Relaxed point defects in Bi2Te2Sr5 (R3)

Each is one defect in a periodic cell, named by the atoms that it adds and removes. Nearby atoms may have rearranged, and its site needn't be the most stable one. Unless it was free, the lattice is the bulk crystal's, which may come from another functional.

One Te vacancy (Bi18Sr45Te17), relaxed in r2SCAN+rVV10:
80
Lattice="-7.0604 -12.229 0 0 24.458 0 7.0604 12.229 -17.3984" pbc="T T T"
Bi 2.674 15.747 -16.66
Bi 5.244 26.503 -16.657
Bi 6.211 31.12 -16.665
Sr 3.546 9.007 -16.431
Sr 6.032 16.867 -16.421
Sr 4.539 23.026 -16.423
Te 1.716 6.145 -15.246
Te 0.854 10.62 -15.238
Te 4.482 19.887 -15.239
Sr 3.968 13.026 -15.077
Sr 0.843 21.379 -15.08
Sr 2.236 26.741 -15.068
Sr 0 16.3 -14.704
Bi -0.857 2.713 -13.678
Bi 5.113 10.11 -13.71
Bi 2.771 23.835 -13.705
Sr -1.05 12.789 -13.5
Sr 3.547 17.171 -13.513
Sr 4.525 31.166 -13.512
Sr 0.008 8.118 -13.163
Te 1.832 14.194 -12.501
Te 0.89 18.961 -12.486
Te 4.302 27.976 -12.477
Sr -0.029 -0.038 -12.042
Sr 1.059 4.622 -11.859
Sr 2.458 10.799 -11.947
Sr 3.521 21.197 -11.948
Bi -1.813 6.095 -10.857
Bi 2.665 7.59 -10.858
Bi -0.87 10.736 -10.858
Sr -2.572 2.63 -10.644
Sr -1.035 20.949 -10.623
Sr 3.483 25.348 -10.612
Te -2.578 -0.491 -9.457
Te 1.703 22.514 -9.463
Sr 0.827 13.228 -9.274
Sr -3.032 17.133 -9.271
Sr 2.243 18.575 -9.268
Sr -0.005 8.147 -8.897
Bi -1.951 14.216 -7.902
Bi 2.772 15.682 -7.901
Bi -0.83 19.043 -7.885
Sr -3.509 -3.205 -7.714
Sr -0.995 4.604 -7.745
Sr -2.529 10.805 -7.721
Sr 0.026 0.079 -7.427
Te 1.868 6.043 -6.701
Te -2.747 7.604 -6.705
Te 0.893 10.815 -6.696
Sr -3.528 0.817 -6.157
Sr 0.004 16.309 -6.19
Sr -4.549 14.912 -6.085
Sr 1.065 21.026 -6.145
Bi -1.81 -2.011 -5.075
Bi -0.833 2.598 -5.081
Bi -4.383 11.685 -5.061
Sr -3.493 4.945 -4.842
Sr -1.024 12.793 -4.822
Sr -2.515 18.968 -4.827
Te -5.335 2.089 -3.647
Te -2.554 15.828 -3.624
Te 0.877 18.796 -3.649
Sr -4.816 -1.794 -3.477
Sr 0.842 5.1 -3.481
Sr -3.085 8.956 -3.481
Sr 0.006 24.463 -3.11
Bi -4.279 -4.69 -2.104
Bi -1.93 6.055 -2.098
Bi -0.85 10.867 -2.097
Sr -2.52 2.643 -1.914
Sr -3.505 13.092 -1.908
Sr -1.023 20.956 -1.915
Sr 0.017 16.31 -1.568
Te -6.165 -9.568 -0.901
Te -2.747 -0.555 -0.892
Te -5.202 10.127 -0.895
Sr -0.001 8.149 -0.398
Sr -3.532 17.122 -0.355
Sr -6.001 0.602 -0.34
Sr -4.584 6.735 -0.347
